Relaxed point defects in LiInMg6S8 (Fm-3m)

Each is one defect in a periodic cell, named by the atoms that it adds and removes. Nearby atoms may have rearranged, and its site needn't be the most stable one. Unless it was free, the lattice is the bulk crystal's, which may come from another functional.

One Li vacancy (In4Li3Mg24S32, charge -1), loosely relaxed in r2SCAN:
63
Lattice="0 10.4564 0 -10.4564 0 0 0 0 10.4564" pbc="T T T"
Mg -7.864 2.604 -0.001
Mg -2.603 2.597 0.003
In -10.446 5.232 0.003
Li -5.223 5.228 0.001
Mg -7.859 7.856 0.004
Mg -2.6 7.865 0.002
In -5.214 10.454 0.003
Mg -7.859 0.001 2.6
S -5.233 0.003 2.632
Mg -2.598 0.003 2.59
Mg -10.451 2.598 2.598
S -7.831 2.621 2.613
Mg -5.222 2.61 2.606
S -2.613 2.617 2.623
Mg -7.853 5.23 2.6
S -5.231 5.233 2.626
Mg -2.611 5.231 2.608
S -0.006 5.224 2.63
S -7.837 7.84 2.625
S -2.609 7.844 2.617
Mg -10.451 7.857 2.593
Mg -5.223 7.852 2.602
S 0.001 10.455 2.684
In -10.451 0.007 5.225
S -7.826 0 5.224
Li -5.226 0.002 5.23
S -10.455 2.634 5.224
Mg -7.85 2.605 5.227
S -5.23 2.629 5.227
Mg -2.606 2.608 5.231
Li -10.454 5.233 5.23
S -7.827 5.226 5.225
In -5.222 5.231 5.227
S -2.623 5.228 5.225
Mg -7.847 7.85 5.232
S -5.225 7.833 5.221
Mg -2.607 7.846 5.229
S 0 7.835 5.226
S -2.624 10.452 5.226
S -5.227 0.004 7.831
S -7.837 2.616 7.842
Mg -5.225 2.609 7.846
S -2.612 2.625 7.841
S -10.455 5.229 7.831
Mg -7.848 5.23 7.846
S -5.229 5.228 7.832
Mg -2.607 5.232 7.844
S -7.836 7.843 7.843
S -2.617 7.84 7.844
Mg -5.227 7.851 7.844
S -0.001 10.452 7.772
Mg -7.858 0.001 7.852
Mg -2.599 0.005 7.855
Mg -10.454 2.597 7.855
Mg -10.455 7.856 7.854
S -2.675 0.003 10.449
S -7.821 5.232 10.449
S -0.003 7.778 10.449
S -7.769 0.003 10.455
S -5.232 2.627 10.451
S -0.007 2.689 10.454
S -2.62 5.227 10.454
S -5.233 7.827 10.451

One Mg vacancy (In4Li4Mg23S32, charge -2), loosely relaxed in r2SCAN:
63
Lattice="0 10.4564 0 -10.4564 0 0 0 0 10.4564" pbc="T T T"
In -5.23 0.014 0.01
Li -10.454 0.058 0.047
Li -5.232 5.217 0.013
Mg -7.848 7.838 0.012
Mg -2.596 7.836 0.009
Mg -7.892 2.609 0.053
Mg -2.559 2.614 0.052
In -0.004 5.177 0.057
Mg -7.883 0.056 2.602
Mg -2.55 0.06 2.605
S -7.715 2.621 2.61
Mg -5.227 2.611 2.604
S -2.739 2.616 2.617
Mg -7.896 5.173 2.612
Mg -2.557 5.178 2.608
S -10.452 5.349 2.603
S -5.222 5.258 2.627
S -7.817 7.842 2.618
Mg -5.227 7.841 2.608
Mg -0.001 7.842 2.606
S -2.641 7.85 2.609
S -10.444 10.335 2.622
S -5.22 10.422 2.599
Li -5.223 0.017 5.212
In -0.002 0.06 5.171
Mg -7.885 2.616 5.172
Mg -2.548 2.616 5.17
S -7.838 5.236 5.229
In -5.23 5.223 5.218
S -2.619 5.238 5.229
Li -0.003 5.187 5.189
Mg -7.845 7.845 5.217
S -5.219 7.838 5.233
Mg -2.595 7.85 5.213
S -7.833 10.449 5.224
S -2.629 10.45 5.227
S -10.444 2.608 5.34
S -5.221 2.633 5.25
S -10.447 7.862 5.25
Mg -7.847 0.013 7.829
Mg -2.592 0.015 7.828
S -7.818 2.615 7.847
Mg -5.229 2.615 7.833
S -2.643 2.62 7.836
Mg -0.001 2.614 7.833
Mg -7.845 5.218 7.839
S -5.22 5.241 7.833
Mg -2.597 5.22 7.843
S -7.83 7.847 7.841
Mg -5.23 7.841 7.834
S -2.632 7.844 7.842
Mg -0.002 7.845 7.835
S -10.447 10.426 7.825
S -5.217 10.443 7.849
S -10.448 5.26 7.857
S -10.453 2.629 10.327
S -5.219 2.602 10.413
S -7.831 5.235 10.441
S -2.624 5.233 10.443
S -10.448 7.825 10.417
S -5.223 7.855 10.435
S -7.838 10.446 10.438
S -2.619 10.449 10.437

One In vacancy (In3Li4Mg24S32, charge -3), relaxed in r2SCAN:
63
Lattice="0 10.4564 0 -10.4564 0 0 0 0 10.4564" pbc="T T T"
S -2.595 0.003 0
S 0.001 2.593 0.001
S -2.571 5.229 0.006
S -5.234 5.226 2.478
S -0.003 0 2.589
Mg -10.45 2.627 2.628
S -7.845 2.603 2.596
S -2.595 2.593 2.588
S -0.006 5.227 2.566
Mg -10.452 7.826 2.632
S -2.594 7.849 2.596
S -7.852 7.852 2.601
Mg -2.633 10.45 2.631
Mg -7.832 10.454 2.628
S -5.235 10.454 2.567
Mg -5.221 2.71 2.709
Mg -7.749 5.227 2.704
Mg -2.716 5.221 2.712
Mg -5.227 7.742 2.709
S -7.88 0 5.224
Li -5.224 0 5.222
S -5.226 2.483 5.225
S -10.453 2.575 5.229
Mg -7.74 2.707 5.225
Mg -2.71 2.709 5.214
Li -10.455 5.23 5.221
S -7.972 5.222 5.22
S -2.481 5.225 5.231
Mg -7.746 7.741 5.226
Mg -2.712 7.741 5.227
S -0.002 7.883 5.229
S -5.229 7.974 5.226
In -10.453 10.452 5.218
S -2.569 10.451 5.233
Mg -5.229 2.707 7.741
Mg -7.741 5.229 7.739
Mg -2.707 5.227 7.743
Mg -5.228 7.742 7.743
Mg -7.82 0.002 7.821
S -2.601 2.603 7.839
Mg -0.001 2.632 7.827
Mg 0 7.825 7.824
S -10.454 10.455 7.849
Mg -2.628 10.454 7.828
S -5.222 0.002 7.875
S -7.861 2.601 7.853
S -10.449 5.229 7.873
S -7.854 7.861 7.851
S -2.603 7.852 7.854
S -5.221 5.225 7.97
Mg -2.626 2.629 10.444
In -10.45 5.222 10.447
S -7.88 5.23 10.446
Li -10.454 10.453 10.45
In -5.223 10.451 10.449
S -7.854 -0.001 10.454
Mg -7.825 2.632 10.452
S -5.225 2.57 10.454
Li -5.228 5.224 10.452
Mg -7.827 7.825 10.454
Mg -2.635 7.828 10.453
S -5.232 7.879 10.452
S -0.002 7.853 10.454

One interstitial S atom (In4Li4Mg24S33, charge -2), loosely relaxed in r2SCAN:
65
Lattice="0 10.4564 0 -10.4564 0 0 0 0 10.4564" pbc="T T T"
Mg -7.839 7.832 0.009
S -0.001 7.851 0
S -7.841 10.448 0.002
S -1.356 1.272 1.359
S -7.847 2.615 2.618
Mg -5.297 2.667 2.649
S -10.451 5.218 2.602
Mg -7.834 5.238 2.608
S -5.301 5.301 2.615
S -7.782 7.777 2.625
Mg -5.248 7.825 2.602
S -2.613 7.845 2.611
S -5.226 10.448 2.591
Mg -10.451 2.667 2.674
Mg -2.658 5.311 2.654
Mg -10.399 7.756 2.68
Mg -7.739 10.409 2.687
Mg -2.713 10.394 2.71
S -10.099 10.131 2.879
S -2.968 2.992 2.97
Li -5.223 0.002 5.223
S -10.448 2.599 5.216
Mg -7.832 2.607 5.244
S -7.839 5.229 5.233
In -5.216 5.214 5.214
Li -0.001 5.231 5.24
Mg -7.839 7.839 5.234
S -5.229 7.833 5.227
Mg -2.604 7.826 5.246
S -2.593 10.448 5.224
S -5.3 2.62 5.297
Mg -2.653 2.667 5.298
S -2.618 5.303 5.299
S -10.447 7.753 5.298
In -10.38 10.396 5.286
S -7.746 10.448 5.306
S -5.308 10.447 7.744
Mg -2.689 10.407 7.737
Mg -7.84 0.006 7.838
S -7.793 2.624 7.792
Mg -5.247 2.607 7.83
S -2.621 2.616 7.844
Mg -10.414 2.677 7.755
Mg -7.841 5.232 7.839
S -5.235 5.228 7.838
Mg -2.61 5.24 7.833
S -10.445 5.292 7.768
S -7.846 7.842 7.846
Mg -5.235 7.838 7.837
S -2.626 7.78 7.782
Mg -0.009 7.833 7.838
S -0.005 10.449 7.838
S -10.147 2.869 10.139
S -2.88 10.136 10.1
Li -10.431 0.011 10.428
S -5.216 2.6 10.446
Mg -7.76 2.675 10.414
Mg -2.667 2.658 10.441
S -2.604 5.215 10.449
In -10.406 5.288 10.402
S -7.772 5.29 10.443
S -5.298 7.755 10.445
Mg -2.68 7.757 10.397
In -5.289 10.398 10.378
Li -5.24 5.23 10.454

One interstitial Mg atom (In4Li4Mg25S32, charge +2), loosely relaxed in r2SCAN:
65
Lattice="0 10.4564 0 -10.4564 0 0 0 0 10.4564" pbc="T T T"
S -2.636 -0.001 0.025
Mg -2.605 2.589 0.01
S -0.068 2.615 0.039
S -2.598 5.203 0.039
In -0.051 5.234 0.013
S -0.003 7.822 0.023
Mg -7.867 7.853 0.01
S -5.251 7.859 0.039
Mg -2.578 7.878 0.031
S -7.84 10.385 0.041
In -5.222 10.407 0.012
Li -0.071 10.389 0.016
Mg -6.352 4.119 1.133
S -7.745 2.712 2.53
S -10.423 0.035 2.632
Mg -0.058 2.606 2.645
S -0.072 5.209 2.631
S -2.607 7.852 2.631
Mg -0.035 7.885 2.635
Mg -7.852 10.402 2.645
S -5.248 10.383 2.63
Mg -2.576 10.425 2.638
S -2.636 2.59 2.656
Mg -2.605 5.235 2.655
S -5.162 5.291 2.695
S -7.867 7.821 2.658
Mg -5.223 7.85 2.657
Mg -5.069 2.323 2.921
Mg -8.14 5.395 2.931
S -7.844 0.034 5.215
S -10.425 2.613 5.215
S -2.636 5.22 5.245
S -5.237 7.823 5.246
S -0.002 7.847 5.243
S -2.611 10.454 5.245
Mg -7.852 2.606 5.292
S -5.245 2.62 5.32
Mg -2.575 2.607 5.278
S -7.837 5.21 5.319
In -5.222 5.237 5.297
Li -0.063 5.233 5.307
Mg -2.613 7.845 5.258
Mg -7.848 7.886 5.281
Li -5.22 10.402 5.303
In -0.008 10.451 5.254
Mg -0.036 2.609 7.82
S -5.249 5.203 7.848
Mg -2.578 5.218 7.822
Mg -5.24 7.875 7.823
Mg -7.847 10.422 7.819
S 0 0.001 7.856
S -7.868 2.589 7.877
Mg -5.223 2.591 7.856
S -2.609 2.618 7.851
Mg -7.864 5.234 7.852
S 0 5.222 7.878
S -2.634 7.823 7.883
Mg -0.01 7.846 7.854
S -7.84 7.85 7.851
Mg -2.611 10.448 7.855
S -5.235 10.455 7.88
Li -4.764 5.686 10.023
Mg -8.138 2.312 10.302
S -5.167 2.553 10.418
S -7.912 5.3 10.407

One interstitial In atom (In5Li4Mg24S32, charge +3), relaxed in r2SCAN:
65
Lattice="0 10.4564 0 -10.4564 0 0 0 0 10.4564" pbc="T T T"
S -7.954 0.033 0.033
In -5.311 0.046 0.047
S -2.666 0.03 0.04
S -5.278 2.614 0.035
Mg -7.837 2.691 0.037
Mg -2.722 2.72 0.044
S -0.036 2.663 0.034
S -7.923 5.234 0.037
Li -5.252 5.249 0.04
S -2.618 5.276 0.043
In -0.049 5.31 0.048
Mg -2.695 7.835 0.046
S -5.239 7.92 0.045
S -0.032 7.952 0.03
In -0.175 0.172 0.175
Mg -7.687 7.679 0.208
S -5.287 0.033 2.616
S -7.903 2.635 2.631
S -2.641 2.632 2.639
S -5.271 5.268 2.648
S -0.045 5.275 2.616
S -2.639 7.898 2.637
Mg -7.843 0.039 2.687
Mg -2.727 0.037 2.726
S -0.042 0.031 2.665
Mg -5.269 2.67 2.671
Mg -0.046 2.718 2.72
Mg -7.871 5.238 2.69
Mg -2.675 5.263 2.674
Mg -0.048 7.834 2.694
S -7.895 7.882 2.672
Mg -5.246 7.863 2.69
S -7.922 0.043 5.227
Li -5.242 0.038 5.242
Mg -7.868 2.689 5.238
Mg -2.692 7.864 5.244
S -0.046 7.918 5.238
S -2.617 0.034 5.286
In -0.048 0.045 5.311
S -5.272 2.647 5.271
S -0.037 2.614 5.277
Mg -2.673 2.67 5.268
Li -0.043 5.247 5.251
S -7.888 5.267 5.272
In -5.266 5.264 5.265
S -2.651 5.268 5.269
Mg -7.863 7.858 5.262
S -5.271 7.886 5.269
Mg -7.668 0.209 7.668
Mg -0.211 7.679 7.685
Mg -2.688 0.039 7.842
Mg -0.04 2.691 7.836
S -5.228 0.043 7.921
S -2.634 2.635 7.901
S -7.887 2.667 7.885
Mg -5.24 2.69 7.866
Mg -2.692 5.239 7.869
S -0.039 5.234 7.921
Mg -7.862 5.262 7.86
S -5.274 5.267 7.887
S -7.871 7.876 7.871
Mg -5.264 7.858 7.861
S -2.674 7.881 7.892
S -0.037 0.034 7.952
Li -9.131 9.144 9.127

One interstitial In atom (In5Li4Mg24S32, charge +1), loosely relaxed in r2SCAN:
65
Lattice="0 10.4564 0 -10.4564 0 0 0 0 10.4564" pbc="T T T"
S -7.821 0.026 0.039
In -5.29 0.041 0.044
S -2.746 0.048 0.036
Mg -7.843 2.688 0.046
S -5.294 2.673 0.04
Mg -2.739 2.734 0.044
S -0.05 2.74 0.046
S -7.849 5.228 0.041
Li -5.248 5.245 0.042
S -2.676 5.288 0.033
In -0.043 5.284 0.039
S -5.23 7.846 0.032
Mg -2.69 7.838 0.036
S -0.033 7.813 0.029
In -0.195 0.189 0.198
Mg -7.677 7.674 0.18
S -2.643 2.649 2.644
S -2.64 7.9 2.64
Mg -7.838 0.037 2.687
S -5.276 0.038 2.679
Mg -2.733 0.044 2.729
S -7.9 2.64 2.65
Mg -5.27 2.66 2.662
Mg -0.043 2.734 2.735
Mg -7.876 5.241 2.679
S -5.268 5.268 2.665
Mg -2.66 5.272 2.659
S -0.034 5.288 2.676
Mg -0.037 7.841 2.686
S -7.872 7.874 2.662
Mg -5.24 7.876 2.677
S -0.042 0.048 2.751
S -7.856 0.031 5.234
Li -5.248 0.038 5.247
Mg -7.879 2.676 5.248
Li -0.044 5.244 5.246
Mg -2.678 7.876 5.239
S -0.034 7.851 5.226
S -2.672 0.037 5.27
In -0.044 0.038 5.289
S -5.271 2.663 5.269
Mg -2.664 2.66 5.27
S -0.041 2.667 5.29
S -7.874 5.27 5.277
In -5.267 5.262 5.264
S -2.667 5.268 5.268
Mg -7.871 7.865 5.262
S -5.276 7.87 5.275
Mg -7.673 0.179 7.669
Mg -0.182 7.676 7.675
S -5.24 0.031 7.849
Mg -2.692 0.036 7.833
S -0.043 0.027 7.822
Mg -0.048 2.689 7.841
S -0.042 5.229 7.845
S -2.651 2.639 7.9
S -7.885 2.654 7.883
Mg -5.25 2.674 7.879
Mg -2.679 5.24 7.876
Mg -7.876 5.257 7.874
S -5.277 5.271 7.871
S -7.907 7.899 7.906
Mg -5.263 7.867 7.87
S -2.663 7.874 7.871
Li -9.209 9.213 9.205

One interstitial In atom (In5Li4Mg24S32, charge +2, atomic moments summing to 0.7 μB), relaxed in r2SCAN:
65
Lattice="0 10.4564 0 -10.4564 0 0 0 0 10.4564" pbc="T T T"
S -7.893 0.029 0.041
In -5.311 0.042 0.045
S -2.71 0.037 0.036
S -5.282 2.644 0.039
Mg -7.836 2.685 0.041
Mg -2.731 2.727 0.043
S -0.04 2.707 0.038
S -7.885 5.225 0.038
Li -5.248 5.245 0.041
S -2.648 5.278 0.04
In -0.046 5.309 0.044
Mg -2.688 7.833 0.041
S -5.228 7.882 0.039
S -0.034 7.889 0.032
In -0.191 0.189 0.191
Mg -7.679 7.674 0.191
S -5.277 0.037 2.648
S -7.902 2.639 2.64
S -2.643 2.64 2.641
S -0.041 5.278 2.647
S -2.641 7.899 2.639
Mg -7.836 0.038 2.686
Mg -2.73 0.041 2.728
S -0.038 0.037 2.709
Mg -5.27 2.666 2.668
Mg -0.045 2.727 2.729
Mg -7.874 5.241 2.684
S -5.271 5.269 2.655
Mg -2.669 5.267 2.668
Mg -0.043 7.833 2.686
S -7.883 7.879 2.666
Mg -5.245 7.87 2.684
S -7.888 0.038 5.228
Li -5.247 0.039 5.245
Mg -7.874 2.683 5.243
Li -0.043 5.244 5.246
Mg -2.686 7.87 5.243
S -0.041 7.884 5.227
S -2.646 0.037 5.275
In -0.046 0.042 5.31
S -0.041 2.642 5.281
S -5.273 2.653 5.271
Mg -2.67 2.666 5.268
S -7.882 5.27 5.275
In -5.266 5.263 5.264
S -2.656 5.269 5.269
Mg -7.868 7.863 5.26
S -5.275 7.879 5.273
Mg -7.671 0.192 7.669
Mg -0.193 7.675 7.678
Mg -2.687 0.038 7.834
Mg -0.043 2.684 7.835
S -5.229 0.038 7.883
S -0.042 0.029 7.891
S -2.642 2.639 7.9
S -7.884 2.661 7.883
Mg -5.245 2.683 7.873
Mg -2.686 5.241 7.872
S -0.04 5.225 7.882
Mg -7.869 5.258 7.867
S -5.277 5.271 7.88
S -7.891 7.887 7.89
Mg -5.262 7.863 7.866
S -2.668 7.879 7.881
Li -9.171 9.178 9.168

S in place of one Li atom (In4Li3Mg24S33, charge +1), relaxed in r2SCAN:
64
Lattice="0 10.4564 0 -10.4564 0 0 0 0 10.4564" pbc="T T T"
Mg -7.856 2.645 0.009
Mg -2.615 2.704 0.002
S -0.002 2.806 0.014
In -10.427 5.222 0.032
S -7.735 5.215 0.01
Li -5.221 5.227 0.005
S -2.7 5.223 0.002
S -10.445 7.636 0.001
Mg -2.611 7.745 0.001
Mg -7.851 7.791 0.007
S -5.191 7.923 0
S -0.01 10.455 2.516
S -7.839 2.589 2.621
Mg -5.223 2.624 2.627
S -2.608 2.595 2.617
Mg -10.453 2.651 2.608
Mg -7.842 5.223 2.617
S -5.221 5.226 2.631
Mg -2.602 5.226 2.614
Mg -10.45 7.797 2.603
Mg -5.221 7.826 2.625
S -7.839 7.857 2.621
S -2.602 7.858 2.605
Mg -7.856 10.451 2.604
S -5.189 10.451 2.566
S -10.45 5.227 2.725
Mg -2.613 10.454 2.65
In -0.015 10.447 5
Mg -7.834 2.62 5.239
S -5.231 2.591 5.234
Mg -2.626 2.631 5.23
Li -10.453 5.221 5.238
S -7.829 5.22 5.238
In -5.231 5.222 5.229
S -2.629 5.227 5.23
Mg -7.832 7.821 5.237
Mg -2.625 7.815 5.229
S -5.226 7.853 5.228
Li -5.255 10.45 5.206
S -2.598 10.447 5.226
S -0.002 2.521 5.267
S -0.007 7.916 5.262
S -7.895 10.45 5.271
Mg -2.73 10.452 7.729
Mg -5.23 2.629 7.834
S -2.608 2.59 7.843
Mg -0.002 2.699 7.847
S -5.229 5.219 7.831
Mg -2.61 5.223 7.848
S -0.001 5.221 7.76
Mg -0.001 7.74 7.844
Mg -5.229 7.814 7.833
Mg -7.81 10.449 7.847
S -7.854 2.588 7.858
Mg -7.845 5.22 7.858
S -7.843 7.851 7.852
S -2.615 7.857 7.852
S -5.233 10.454 7.861
S -0.087 10.431 8.031
S -0.362 10.45 10.1
S -2.428 0.017 10.372
In -5.464 10.453 10.446
S -5.197 2.526 10.452
S -7.944 10.444 10.45

S in place of one Li atom (In4Li3Mg24S33, charge +3), relaxed in r2SCAN:
64
Lattice="0 10.4564 0 -10.4564 0 0 0 0 10.4564" pbc="T T T"
In -5.446 -0.001 0.002
Mg -7.838 2.62 0.007
Mg -2.62 2.695 0.003
In -0.004 5.011 0.001
Li -5.247 5.215 0.002
Mg -7.765 7.839 0.003
S -0.004 10.455 2.537
Mg -7.838 0.007 2.619
Mg -10.454 2.62 2.62
S -7.851 2.609 2.605
Mg -5.226 2.631 2.63
S -2.601 2.597 2.6
Mg -7.828 5.234 2.629
S -5.226 5.233 2.603
Mg -2.631 5.232 2.636
S -0.008 5.278 2.553
Mg -5.229 7.829 2.636
S -7.864 7.859 2.6
S -2.596 7.865 2.588
S -5.18 10.451 2.554
Mg -2.619 0.003 2.696
Mg -0.001 7.84 2.694
In -0.002 0.003 5.016
Li -5.245 0.001 5.215
Mg -7.828 2.631 5.235
S -5.231 2.603 5.233
Mg -2.631 2.636 5.231
S -7.858 5.228 5.232
In -5.24 5.221 5.222
S -2.612 5.23 5.227
Li -0.003 5.217 5.214
Mg -7.823 7.828 5.23
S -5.229 7.848 5.226
Mg -2.642 7.817 5.226
S -0.01 7.894 5.249
S -7.905 0.001 5.276
S -0.002 2.556 5.277
S -2.566 10.45 5.25
Mg -0.006 7.732 7.731
Mg -2.727 10.455 7.732
Mg -7.763 0.004 7.839
Mg -5.229 2.636 7.83
Mg 0 2.696 7.839
Mg -7.823 5.231 7.829
Mg -2.643 5.227 7.818
Mg -5.234 7.816 7.817
S -7.864 2.597 7.866
S -2.595 2.592 7.86
S -5.233 5.226 7.85
S -0.005 5.25 7.893
S -7.869 7.865 7.86
S -2.604 7.857 7.859
S -5.208 10.454 7.893
S -0.06 10.399 8.085
S -0.28 10.181 10.175
S -0.054 8.091 10.399
S -2.369 10.408 10.401
S -0.013 2.535 10.454
S -5.182 2.55 10.452
S -7.91 5.276 10.451
S -2.568 5.251 10.455
Mg -2.727 7.732 10.455
S -5.208 7.891 10.454
S -7.923 10.446 10.454

S in place of one Li atom (In4Li3Mg24S33, charge -1), loosely relaxed in r2SCAN:
64
Lattice="0 10.4564 0 -10.4564 0 0 0 0 10.4564" pbc="T T T"
In -5.434 0.019 0.01
Mg -7.864 2.606 0.003
S -0.011 2.636 0.003
S -5.31 2.699 0.025
Mg -2.622 2.859 0.001
Li -5.229 5.231 0.005
S -3.025 0.553 0.493
Mg -10.431 7.847 2.54
Mg -7.873 0.004 2.612
S -0.016 0.007 2.635
S -7.854 2.622 2.619
Mg -5.233 2.628 2.627
Mg -0.02 2.619 2.615
S -10.436 5.229 2.613
Mg -7.833 5.227 2.607
S -5.214 5.259 2.629
S -7.821 7.836 2.592
Mg -5.218 7.875 2.615
S -2.595 7.88 2.59
S -5.325 0.015 2.687
S -2.624 2.733 2.735
Mg -2.587 5.263 2.655
Mg -2.663 0.035 2.835
In -10.382 10.441 5.143
Li -5.229 0.005 5.232
S -10.43 2.628 5.222
Mg -7.829 2.603 5.226
Li -10.413 5.209 5.197
S -7.798 5.221 5.223
In -5.201 5.229 5.228
S -2.591 5.234 5.231
S -10.412 7.798 5.176
Mg -7.807 7.84 5.2
S -5.192 7.833 5.215
Mg -2.563 7.817 5.205
S -7.754 10.449 5.209
S -5.216 2.631 5.256
Mg -2.584 2.64 5.264
S -2.627 10.453 5.275
S -10.329 10.419 7.621
S -2.572 7.744 7.744
Mg -10.417 2.554 7.835
S -7.811 2.588 7.836
S -10.407 5.175 7.79
Mg -7.8 5.201 7.833
S -5.188 5.215 7.833
Mg -2.556 5.206 7.803
Mg -10.394 7.793 7.788
S -7.766 7.816 7.809
Mg -5.166 7.833 7.82
Mg -7.8 10.431 7.801
Mg -2.494 10.381 7.776
Mg -5.204 2.605 7.873
S -2.583 2.58 7.873
S -5.138 10.449 7.879
S -1.631 9.907 10.05
In -10.365 5.153 10.429
S -7.752 5.193 10.444
S -10.304 7.635 10.397
Mg -2.58 7.718 10.42
Mg -7.797 7.799 10.429
S -5.159 7.876 10.449
S -7.92 10.434 10.437
S -2.619 5.269 10.453

S in place of one Li atom (In4Li3Mg24S33, charge -3), loosely relaxed in r2SCAN:
64
Lattice="0 10.4564 0 -10.4564 0 0 0 0 10.4564" pbc="T T T"
Mg -7.842 2.613 0.001
S -7.67 10.451 0
Mg -2.615 0.002 2.61
Mg -10.455 2.616 2.613
S -7.834 2.618 2.618
Mg -5.226 2.596 2.593
S -2.618 2.618 2.619
Mg -7.856 5.226 2.592
S -5.223 5.228 2.635
Mg -2.593 5.227 2.589
Mg -10.451 7.84 2.612
S -7.834 7.834 2.617
S -2.612 7.84 2.612
Mg -5.225 7.859 2.589
Mg -7.838 10.455 2.614
S -5.224 0.001 2.706
S -10.451 5.23 2.706
S -10.452 0.002 2.76
S -2.717 0.001 5.221
Mg -7.86 2.591 5.228
S -5.227 2.638 5.224
Mg -2.595 2.595 5.226
S -0.002 2.719 5.226
Li -10.454 5.225 5.224
S -7.813 5.225 5.224
In -5.226 5.225 5.224
S -2.638 5.228 5.221
S -10.451 7.731 5.221
S -5.224 7.813 5.221
Mg -7.858 7.859 5.225
Mg -2.59 7.861 5.224
In -10.452 10.453 5.224
S -7.73 10.451 5.227
Li -5.224 10.454 5.224
S 0 5.224 7.742
S -5.23 10.452 7.741
S -0.004 10.451 7.691
S -7.84 2.612 7.841
S -2.617 2.618 7.835
Mg -0.001 2.614 7.838
S -5.227 5.225 7.814
Mg -10.454 7.836 7.832
S -7.834 7.834 7.834
S -2.618 7.834 7.834
Mg -7.84 10.451 7.837
Mg -2.617 10.454 7.834
Mg -5.227 2.593 7.855
Mg -7.859 5.224 7.856
Mg -2.594 5.226 7.853
Mg -5.226 7.857 7.854
S -2.78 0.003 10.447
S -2.709 5.23 10.448
S -10.449 7.67 10.447
S -5.222 7.741 10.448
Mg -2.614 2.615 10.455
S -5.229 2.709 10.453
S -0.003 2.78 10.455
In -10.453 5.219 10.453
S -7.74 5.224 10.454
Li -5.225 5.226 10.453
Mg -7.837 7.839 10.453
Mg -2.611 7.843 10.45
S -10.453 10.454 10.453
In -5.223 10.453 10.452

S in place of one Li atom (In4Li3Mg24S33, charge +2, atomic moments summing to 0.7 μB), loosely relaxed in r2SCAN:
64
Lattice="0 10.4564 0 -10.4564 0 0 0 0 10.4564" pbc="T T T"
Mg -7.847 2.634 0.011
Mg -2.633 2.712 0.003
In -10.448 5.222 0.01
S -7.826 5.22 0.003
Li -5.234 5.222 0.005
Mg -2.633 7.735 0.002
Mg -7.845 7.807 0.009
S -0.012 0 2.524
Mg -10.45 2.636 2.613
S -7.841 2.592 2.617
Mg -5.224 2.625 2.631
S -2.604 2.593 2.608
Mg -7.836 5.223 2.624
S -5.225 5.227 2.621
Mg -2.616 5.226 2.625
S 0 5.225 2.634
Mg -10.448 7.81 2.615
Mg -5.221 7.826 2.628
S -7.842 7.853 2.618
S -2.597 7.86 2.6
Mg -7.851 10.45 2.608
S -5.191 10.452 2.556
Mg -2.62 10.453 2.674
In -0.009 10.449 5.002
Mg -7.828 2.623 5.239
S -5.229 2.597 5.233
Mg -2.631 2.632 5.23
Li -10.454 5.223 5.224
S -7.84 5.222 5.235
In -5.234 5.219 5.227
S -2.619 5.226 5.228
Mg -7.83 7.822 5.235
S -5.226 7.844 5.23
Mg -2.627 7.816 5.228
Li -5.253 10.45 5.207
S -2.579 10.45 5.234
S -0.004 2.531 5.263
S -0.007 7.913 5.26
S -7.905 10.452 5.267
Mg -2.732 10.45 7.727
Mg -5.231 2.631 7.829
Mg 0 2.709 7.827
Mg -7.833 5.219 7.843
S -5.23 5.222 7.842
Mg -2.628 5.222 7.831
S -0.004 5.221 7.827
Mg 0 7.733 7.826
Mg -5.23 7.814 7.83
Mg -7.787 10.447 7.839
S -7.86 2.584 7.863
S -2.604 2.589 7.852
S -7.851 7.853 7.854
S -2.608 7.855 7.854
S -5.226 10.453 7.881
S -0.076 10.435 8.07
S -0.318 10.451 10.146
S -2.388 0.009 10.383
S -0.007 7.735 10.448
S -7.937 10.444 10.448
S -5.199 2.528 10.451
S -0.012 2.71 10.453
S -2.632 5.223 10.455
S -5.195 7.912 10.455
In -5.464 10.448 10.453

S in place of one Li atom (In4Li3Mg24S33, charge -2, atomic moments summing to 0.7 μB), relaxed in r2SCAN:
64
Lattice="0 10.4564 0 -10.4564 0 0 0 0 10.4564" pbc="T T T"
S -5.233 2.704 0.001
S 0.001 2.701 0.002
S -7.8 5.214 -0.001
S -2.653 5.232 0
S -7.678 10.443 0.002
Mg -7.829 0.001 2.619
Mg -2.616 0.002 2.624
S -7.846 2.619 2.61
Mg -5.23 2.595 2.602
S -2.614 2.62 2.603
Mg 0 2.61 2.632
S -10.453 5.227 2.645
Mg -7.845 5.228 2.608
S -5.222 5.226 2.619
Mg -2.603 5.231 2.606
S -7.842 7.839 2.602
S -2.612 7.844 2.604
Mg 0.001 7.843 2.623
Mg -5.227 7.855 2.602
S -5.222 10.453 2.686
S -10.445 10.455 2.779
In -0.004 0.003 5.224
Mg -7.854 2.59 5.223
S -5.224 2.637 5.229
Mg -2.595 2.593 5.222
S -10.454 2.718 5.231
Li -10.455 5.229 5.221
S -7.826 5.221 5.229
In -5.229 5.229 5.221
S -2.629 5.225 5.226
S -10.447 7.742 5.222
S -5.221 7.818 5.226
Mg -7.848 7.852 5.221
Mg -2.594 7.859 5.22
S -7.751 10.448 5.226
Li -5.229 10.455 5.221
S -2.71 10.455 5.227
S -10.45 10.444 7.668
Mg -7.827 0 7.832
Mg -2.615 0 7.831
S -7.847 2.616 7.837
S -2.617 2.62 7.84
Mg -0.002 2.603 7.826
S -10.452 5.219 7.796
Mg -7.847 5.227 7.847
S -5.226 5.221 7.823
Mg -2.602 5.229 7.848
S -7.844 7.839 7.839
S -2.613 7.839 7.831
Mg -0.001 7.834 7.823
Mg -5.227 7.854 7.85
S -5.222 10.45 7.755
Mg -5.231 2.592 7.854
In -5.231 0.002 10.449
Mg -2.632 2.616 10.449
In 0.001 5.232 10.449
Mg -2.613 7.849 10.447
S -10.455 -0.001 10.452
S -2.776 0.001 10.453
Mg -7.831 2.596 10.452
Li -5.226 5.228 10.45
S -10.447 7.756 10.452
Mg -7.816 7.832 10.45
S -5.213 7.753 10.454
